Relaxed structures from a DFT study of gaseous As(CF3)3; name: tris(trifluoromethyl)arsine

They can include metastable forms and fragments. An ion may have rearranged or come apart. Learned potentials proposed many of the starting structures.

The neutral form of As(CF3)3 (1 As, 3 C and 9 F atoms, singlet), relaxed in ωB97X-D3(BJ):
13
pbc="F F F"
As -0.046 -1.029 -0.365
F 0.248 0.595 1.963
C 0.545 -0.629 1.513
F 1.88 -0.79 1.586
F -0.027 -1.522 2.341
F -2.481 -0.299 0.686
C -1.695 0.117 -0.324
F -1.484 1.429 -0.176
F -2.365 -0.065 -1.476
F 0.582 0.682 -2.427
C 1.14 0.326 -1.254
F 1.376 1.438 -0.551
F 2.325 -0.254 -1.516

The cation of As(CF3)3 (1 As, 3 C and 9 F atoms, charge +1, doublet), relaxed in ωB97X-D3(BJ):
13
pbc="F F F"
As -0.023 -0.746 -0.262
F 0.221 0.51 2.142
C 0.595 -0.673 1.681
F 1.908 -0.794 1.697
F 0.014 -1.646 2.35
F -2.562 -0.274 0.679
C -1.858 0.139 -0.357
F -1.64 1.444 -0.292
F -2.436 -0.188 -1.492
F 0.624 0.742 -2.475
C 1.26 0.381 -1.378
F 1.567 1.435 -0.638
F 2.331 -0.331 -1.655

The anion of As(CF3)3 (1 As, 3 C and 9 F atoms, charge -1, doublet), relaxed in ωB97X-D3(BJ):
13
pbc="F F F"
As 0.27 -0.838 -0.229
F 0.189 0.192 2.657
C 0.264 -0.965 1.941
F 1.452 -1.541 2.306
F -0.698 -1.785 2.474
F -2.224 0.028 0.75
C -1.244 0.48 -0.08
F -0.919 1.717 0.382
F -1.846 0.687 -1.284
F 0.373 0.104 -3.103
C 1.011 0.324 -1.909
F 1.072 1.678 -1.778
F 2.302 -0.08 -2.126
